Relaxed structures: ZnIn2SnP4

In ZnIn2SnP4, a fraction x of the In atoms was replaced by Tl. Every composition used one cell of 8 atoms with 2 of these sites, and the atoms and the lattice relaxed.

ZnIn2SnP4 (I-42m), relaxed in HSE06 (our DFT code):
{"group": "I-42m", "cell": {"a": 5.785, "c": 11.587}, "sites": [["In", "4d", 0, 0.5, 0.25], ["P", "8i", 0.2421, 0.2421, 0.8806], ["Sn", "2b", 0, 0, 0.5], ["Zn", "2a", 0, 0, 0]]}

ZnIn2SnP4 (I-42m), relaxed in SOGGA11 (VASP):
{"group": "I-42m", "cell": {"a": 5.806, "c": 11.658}, "sites": [["In", "4d", 0, 0.5, 0.25], ["P", "8i", 0.2408, 0.2408, 0.8821], ["Sn", "2b", 0, 0, 0.5], ["Zn", "2a", 0, 0, 0]]}

ZnIn2SnP4 (I-42m), relaxed in r2SCAN+rVV10 (our DFT code):
{"group": "I-42m", "cell": {"a": 5.755, "c": 11.552}, "sites": [["In", "4d", 0, 0.5, 0.25], ["P", "8i", 0.2397, 0.2397, 0.8812], ["Sn", "2b", 0, 0, 0.5], ["Zn", "2a", 0, 0, 0]]}

ZnIn2SnP4 (I-42m), relaxed in HSE12s (VASP):
{"group": "I-42m", "cell": {"a": 5.78, "c": 11.571}, "sites": [["In", "4d", 0, 0.5, 0.25], ["P", "8i", 0.2431, 0.2431, 0.8804], ["Sn", "2b", 0, 0, 0.5], ["Zn", "2a", 0, 0, 0]]}

ZnTlInSnP4 (I-4), relaxed in PBEsol (our DFT code):
{"group": "I-4", "cell": {"a": 5.773, "c": 11.612}, "sites": [["In", "2c", 0, 0.5, 0.25], ["P", "8g", 0.2349, 0.7576, 0.1172], ["Sn", "2b", 0, 0, 0.5], ["Tl", "2d", 0, 0.5, 0.75], ["Zn", "2a", 0, 0, 0]]}

ZnTlInSnP4 (I-4), relaxed in r2SCAN (our DFT code):
{"group": "I-4", "cell": {"a": 5.803, "c": 11.667}, "sites": [["In", "2c", 0, 0.5, 0.25], ["P", "8g", 0.236, 0.7561, 0.1171], ["Sn", "2b", 0, 0, 0.5], ["Tl", "2d", 0, 0.5, 0.75], ["Zn", "2a", 0, 0, 0]]}

ZnTlInSnP4 (I-4), relaxed in PBEsol+D3(BJ) (GPAW):
{"group": "I-4", "cell": {"a": 5.713, "c": 11.49}, "sites": [["In", "2c", 0, 0.5, 0.25], ["P", "8g", 0.2348, 0.7583, 0.1173], ["Sn", "2b", 0, 0, 0.5], ["Tl", "2d", 0, 0.5, 0.75], ["Zn", "2a", 0, 0, 0]]}

ZnTlInSnP4 (I-4), relaxed in SOGGA11 (VASP):
{"group": "I-4", "cell": {"a": 5.83, "c": 11.73}, "sites": [["In", "2c", 0, 0.5, 0.25], ["P", "8g", 0.2374, 0.7558, 0.1164], ["Sn", "2b", 0, 0, 0.5], ["Tl", "2d", 0, 0.5, 0.75], ["Zn", "2a", 0, 0, 0]]}

ZnTlInSnP4 (I-4), relaxed in r2SCAN+rVV10 (our DFT code):
{"group": "I-4", "cell": {"a": 5.78, "c": 11.625}, "sites": [["In", "2c", 0, 0.5, 0.25], ["P", "8g", 0.2357, 0.7565, 0.1171], ["Sn", "2b", 0, 0, 0.5], ["Tl", "2d", 0, 0.5, 0.75], ["Zn", "2a", 0, 0, 0]]}

ZnTlInSnP4 (I-4), relaxed in HSE12s (VASP):
{"group": "I-4", "cell": {"a": 5.802, "c": 11.627}, "sites": [["In", "2c", 0, 0.5, 0.25], ["P", "8g", 0.2399, 0.7538, 0.1182], ["Sn", "2b", 0, 0, 0.5], ["Tl", "2d", 0, 0.5, 0.75], ["Zn", "2a", 0, 0, 0]]}

ZnTl2SnP4 (I-42m), relaxed in PBEsol (our DFT code):
{"group": "I-42m", "cell": {"a": 5.8, "c": 11.691}, "sites": [["P", "8i", 0.2386, 0.2386, 0.8845], ["Sn", "2b", 0, 0, 0.5], ["Tl", "4d", 0, 0.5, 0.25], ["Zn", "2a", 0, 0, 0]]}

ZnTl2SnP4 (I-42m), relaxed in SOGGA11 (VASP):
{"group": "I-42m", "cell": {"a": 5.85, "c": 11.832}, "sites": [["P", "8i", 0.2408, 0.2408, 0.8852], ["Sn", "2b", 0, 0, 0.5], ["Tl", "4d", 0, 0.5, 0.25], ["Zn", "2a", 0, 0, 0]]}

ZnTl2SnP4 (I-42m), relaxed in r2SCAN+rVV10 (our DFT code):
{"group": "I-42m", "cell": {"a": 5.806, "c": 11.704}, "sites": [["P", "8i", 0.2395, 0.2395, 0.8846], ["Sn", "2b", 0, 0, 0.5], ["Tl", "4d", 0, 0.5, 0.25], ["Zn", "2a", 0, 0, 0]]}

ZnTl2SnP4 (I-42m), relaxed in HSE12s (VASP):
{"group": "I-42m", "cell": {"a": 5.829, "c": 11.689}, "sites": [["P", "8i", 0.243, 0.243, 0.8831], ["Sn", "2b", 0, 0, 0.5], ["Tl", "4d", 0, 0.5, 0.25], ["Zn", "2a", 0, 0, 0]]}
